Relaxed crystal structures

CaYIr4Ge4 (P4/mmm), relaxed in r2SCAN:
{"group": "P4/mmm", "cell": {"a": 4.152, "c": 10.278}, "sites": [["Ca", "1a", 0, 0, 0], ["Y", "1d", 0.5, 0.5, 0.5], ["Ir", "4i", 0, 0.5, 0.2537], ["Ge", "2g", 0, 0, 0.3784], ["Ge", "2h", 0.5, 0.5, 0.1244]]}

Ca3Ir4Ge4 (I-43m), relaxed in r2SCAN:
{"group": "I-43m", "cell": {"a": 7.582}, "sites": [["Ca", "6b", 0, 0.5, 0.5], ["Ir", "8c", 0.1346, 0.1346, 0.1346], ["Ge", "8c", 0.3132, 0.3132, 0.3132]]}

Ir3Ge7 (Im-3m), relaxed in r2SCAN:
{"group": "Im-3m", "cell": {"a": 8.704}, "sites": [["Ir", "12e", 0.3398, 0, 0], ["Ge", "12d", 0.25, 0, 0.5], ["Ge", "16f", 0.1673, 0.1673, 0.1673]]}

Ca3Ir (P42/mnm), relaxed in r2SCAN:
{"group": "P4_2/mnm", "cell": {"a": 7.826, "c": 7.735}, "sites": [["Ir", "4f", 0.342, 0.342, 0], ["Ca", "4c", 0, 0.5, 0], ["Ca", "8j", 0.1478, 0.1478, 0.2575]]}

Ca5Ir2Ge (I4/mcm), relaxed in r2SCAN:
{"group": "I4/mcm", "cell": {"a": 7.566, "c": 14.389}, "sites": [["Ca", "4c", 0, 0, 0], ["Ca", "16l", 0.1789, 0.6789, 0.1353], ["Ge", "4a", 0, 0, 0.25], ["Ir", "8h", 0.3815, 0.8815, 0]]}

Ca5IrGe2 (Fmmm), relaxed in r2SCAN:
{"group": "Fmmm", "cell": {"a": 10.921, "b": 10.695, "c": 14.538}, "sites": [["Ir", "8g", 0.1165, 0, 0], ["Ge", "8h", 0, 0.3808, 0], ["Ge", "8f", 0.25, 0.25, 0.25], ["Ca", "8e", 0.25, 0.25, 0], ["Ca", "16n", 0.3168, 0, 0.1358], ["Ca", "16m", 0, 0.1746, 0.1383]]}

Ca7Ir3 (Im-3m), relaxed in r2SCAN:
{"group": "Im-3m", "cell": {"a": 10.209}, "sites": [["Ir", "12e", 0.3492, 0, 0], ["Ca", "12d", 0.25, 0, 0.5], ["Ca", "16f", 0.1557, 0.1557, 0.1557]]}

Ca4Y3Ir3 (Im-3m), relaxed in r2SCAN:
{"group": "Im-3m", "cell": {"a": 10.144}, "sites": [["Ir", "12e", 0.3514, 0, 0], ["Y", "12d", 0.25, 0, 0.5], ["Ca", "16f", 0.1577, 0.1577, 0.1577]]}

Ca6Ir2Ge (I4/mcm), relaxed in r2SCAN:
{"group": "I4/mcm", "cell": {"a": 7.199, "c": 18.717}, "sites": [["Ge", "4a", 0, 0, 0.25], ["Ir", "8f", 0, 0, 0.0696], ["Ca", "8h", 0.1739, 0.6739, 0], ["Ca", "16l", 0.3077, 0.8077, 0.1613]]}

Ca3Ir3Ge5 (R3m), relaxed in r2SCAN:
{"group": "R3m", "cell": {"a": 10.49, "c": 7.234}, "sites": [["Ca", "9b", 0.1676, 0.3352, 0.333], ["Ir", "9b", 0.0947, 0.1894, 0.9271], ["Ge", "9b", 0.2099, 0.4198, 0.7843], ["Ge", "3a", 0, 0, 0.3403], ["Ge", "3a", 0, 0, 0.6827]]}

Ca3Ir3ZnGe4 (R3m), no spin, relaxed in r2SCAN:
{"group": "R3m", "cell": {"a": 10.855, "c": 6.468}, "sites": [["Ca", "9b", 0.1661, 0.3322, 0.333], ["Ir", "9b", 0.09, 0.18, 0.9192], ["Ge", "9b", 0.2046, 0.4092, 0.7818], ["Zn", "3a", 0, 0, 0.2535], ["Ge", "3a", 0, 0, 0.6274]]}

Ca2Ir (Cmce), relaxed in r2SCAN:
{"group": "Cmce", "cell": {"a": 12.947, "b": 7.112, "c": 6.992}, "sites": [["Ir", "8d", 0.1016, 0, 0], ["Ca", "8f", 0, 0.3223, 0.1752], ["Ca", "8e", 0.25, 0.1952, 0.25]]}
